Relaxed crystal structures

HfZrO4 (I-4m2), relaxed in PBEsol:
{"group": "I-4m2", "cell": {"a": 3.991, "c": 10.588}, "sites": [["Zr", "2a", 0, 0, 0], ["Hf", "2c", 0, 0.5, 0.25], ["O", "4e", 0, 0, 0.2028], ["O", "4f", 0, 0.5, 0.0495]]}
